Relaxed structures: Cmcm YSi(111) on Fm-3m NaCl(100)

3 cells of YSi(111) on 6 of NaCl(100), with [1-10] along [001]; the film is strained by +2.1% and −3.7% in the plane and +0.7% along its normal. The learned potential PET-MAD placed the film on the substrate, for up to three pairs of terminations. DFT then relaxed up to 6 Å on each side of the interface, with the rest of the substrate held and the rest of the film rigid, and the same atoms of each slab alone.

The interface (42 Cl, 42 Na, 30 Si and 30 Y atoms), relaxed in r2SCAN+rVV10:
144
Lattice="3.9255 3.9255 0 -11.7764 11.7764 0 0 0 44.8" pbc="T T F"
Cl -1.96 1.96 6.689
Cl -5.885 5.886 6.689
Cl -1.96 5.886 6.689
Cl -9.811 9.811 6.689
Cl -5.885 9.811 6.689
Cl -9.811 13.737 6.689
Na -3.922 3.925 6.795
Na 0.003 3.925 6.795
Na -7.848 7.85 6.795
Na -3.922 7.85 6.795
Na -11.773 11.775 6.795
Na -7.848 11.775 6.795
Na -1.952 1.968 9.503
Cl -3.923 3.925 9.534
Cl 0.003 3.925 9.534
Na -5.877 5.893 9.503
Na -1.952 5.893 9.503
Cl -7.848 7.85 9.534
Cl -3.923 7.85 9.534
Na -9.803 9.819 9.503
Na -5.877 9.819 9.503
Cl -11.774 11.776 9.534
Cl -7.848 11.776 9.534
Na -9.803 13.744 9.503
Na 0 0 12.301
Cl -1.963 1.963 12.301
Cl 1.963 1.963 12.301
Na -3.925 3.925 12.301
Na 0 3.926 12.301
Cl -5.888 5.888 12.301
Cl -1.963 5.888 12.301
Na -7.851 7.851 12.301
Na -3.925 7.851 12.301
Cl -9.814 9.814 12.301
Cl -5.888 9.814 12.301
Na -7.851 11.776 12.301
Cl 0 0 15.077
Na -1.963 1.963 15.077
Na 1.963 1.963 15.077
Cl -3.925 3.925 15.077
Cl 0 3.926 15.077
Na -5.888 5.888 15.077
Na -1.963 5.888 15.077
Cl -7.851 7.851 15.077
Cl -3.925 7.851 15.077
Na -9.814 9.814 15.077
Na -5.888 9.814 15.077
Cl -7.851 11.776 15.077
Na 0 0 17.853
Cl -1.963 1.963 17.853
Cl 1.963 1.963 17.853
Na -3.925 3.925 17.853
Na 0 3.926 17.853
Cl -5.888 5.888 17.853
Cl -1.963 5.888 17.853
Na -7.851 7.851 17.853
Na -3.925 7.851 17.853
Cl -9.814 9.814 17.853
Cl -5.888 9.814 17.853
Na -7.851 11.776 17.853
Cl -0.071 3.751 20.579
Cl 3.853 3.909 20.634
Na -1.967 5.797 20.553
Na 1.789 5.805 20.617
Cl -0.095 7.849 20.604
Cl -3.774 7.949 20.588
Cl -7.742 8.018 20.645
Na -5.786 6.069 20.66
Na -9.823 9.864 20.672
Na -5.721 9.923 20.664
Cl -7.795 11.768 20.74
Na -9.817 13.658 20.674
Cl -1.965 5.558 23.178
Na -0.292 3.445 23.342
Na -3.341 7.998 23.285
Na 3.633 3.95 23.38
Cl 1.442 5.675 23.41
Na -0.174 7.859 23.4
Na -7.596 8.256 23.433
Cl -5.295 9.985 23.38
Cl -9.873 13.608 23.449
Cl -9.967 9.978 23.525
Cl -5.541 6.41 23.587
Na -7.715 11.733 23.706
Si -2.018 7.277 26.136
Y 0.352 5.41 26.233
Si 3.246 4.563 26.278
Y -5.037 7.887 26.266
Si -7.317 9.709 26.278
Y -10.212 10.487 26.32
Y 1.785 2.121 26.911
Si -1.087 2.918 26.951
Y -3.449 4.793 27.044
Si -7.728 11.959 27.031
Si -2.526 9.383 27.129
Y -4.824 11.229 27.051
Si 1.084 6.353 28.921
Si -4.169 8.919 28.938
Si -9.412 11.569 28.942
Y -0.528 0.553 29.122
Y -1.828 7.083 29.101
Y -7.108 9.683 29.146
Y -0.251 3.897 29.713
Y -5.5 6.49 29.738
Y -6.812 13.03 29.726
Si -3.17 4.639 29.919
Si -4.498 11.161 29.927
Si -9.724 13.795 29.895
Si 0.371 1.573 31.707
Si -0.937 8.115 31.707
Si -6.171 10.732 31.707
Y 1.397 6.251 31.882
Y -3.837 8.868 31.882
Y -9.071 11.485 31.882
Y 2.969 3.053 32.522
Y -2.265 5.67 32.522
Y -7.499 8.286 32.522
Si 0.069 3.801 32.695
Si -5.165 6.418 32.695
Si -6.473 12.961 32.695
Si -1.595 3.34 34.47
Si -2.904 9.883 34.47
Si -8.138 12.5 34.47
Y 0.727 1.478 34.645
Y -0.582 8.02 34.645
Y -5.816 10.637 34.645
Y 1.003 4.815 35.274
Y -4.231 7.432 35.274
Y -9.465 10.049 35.274
Si -1.915 5.561 35.447
Si -7.149 8.178 35.447
Si -8.457 14.721 35.447
Si 1.669 2.524 37.318
Si -3.565 5.141 37.318
Si -4.874 11.683 37.318
Y -1.257 3.207 37.378
Y -2.566 9.75 37.378
Y -7.8 12.367 37.378
Y -1.056 6.565 38.014
Y -6.29 9.182 38.014
Y -11.524 11.799 38.014
Si 1.218 4.727 38.231
Si -4.016 7.344 38.231
Si -9.25 9.961 38.231

The strained slab of Cmcm YSi(111) alone (30 Si and 30 Y atoms), relaxed in r2SCAN+rVV10:
60
Lattice="3.9255 3.9255 0 -11.7764 11.7764 0 0 0 25.6" pbc="T T F"
Si 3.214 4.587 6.747
Si -2.02 7.204 6.747
Si -7.254 9.82 6.747
Y 0.267 5.332 6.964
Y -4.966 7.949 6.964
Y -10.201 10.566 6.964
Y 1.778 2.151 7.615
Y -3.456 4.768 7.615
Y -4.765 11.31 7.615
Si -1.163 2.847 7.651
Si -2.472 9.39 7.651
Si -7.706 12.006 7.651
Si 1.098 6.343 9.545
Si -4.136 8.96 9.545
Si -9.37 11.577 9.545
Y -0.507 0.547 9.704
Y -1.815 7.09 9.704
Y -7.049 9.707 9.704
Y -0.232 3.885 10.334
Y -5.466 6.502 10.334
Y -6.775 13.044 10.334
Si -3.145 4.648 10.519
Si -4.453 11.19 10.518
Si -9.687 13.807 10.519
Si 0.414 1.575 12.308
Si -0.895 8.117 12.308
Si -6.128 10.734 12.308
Y 1.44 6.253 12.483
Y -3.794 8.87 12.483
Y -9.028 11.487 12.483
Y 3.011 3.055 13.123
Y -2.222 5.671 13.123
Y -7.456 8.288 13.123
Si 0.112 3.803 13.296
Si -5.122 6.42 13.296
Si -6.431 12.963 13.296
Si -1.553 3.342 15.071
Si -2.861 9.885 15.071
Si -8.095 12.502 15.071
Y 0.769 1.48 15.246
Y -0.539 8.022 15.246
Y -5.773 10.639 15.246
Y 1.045 4.817 15.875
Y -4.189 7.434 15.875
Y -9.423 10.051 15.875
Si -1.872 5.563 16.048
Si -7.106 8.18 16.048
Si -8.415 14.723 16.048
Si 1.711 2.526 17.919
Si -3.523 5.143 17.919
Si -4.831 11.685 17.919
Y -1.215 3.209 17.979
Y -2.523 9.752 17.979
Y -7.757 12.368 17.979
Y -1.013 6.567 18.615
Y -6.248 9.184 18.615
Y -11.481 11.801 18.615
Si 1.26 4.729 18.832
Si -3.974 7.346 18.832
Si -9.207 9.963 18.832
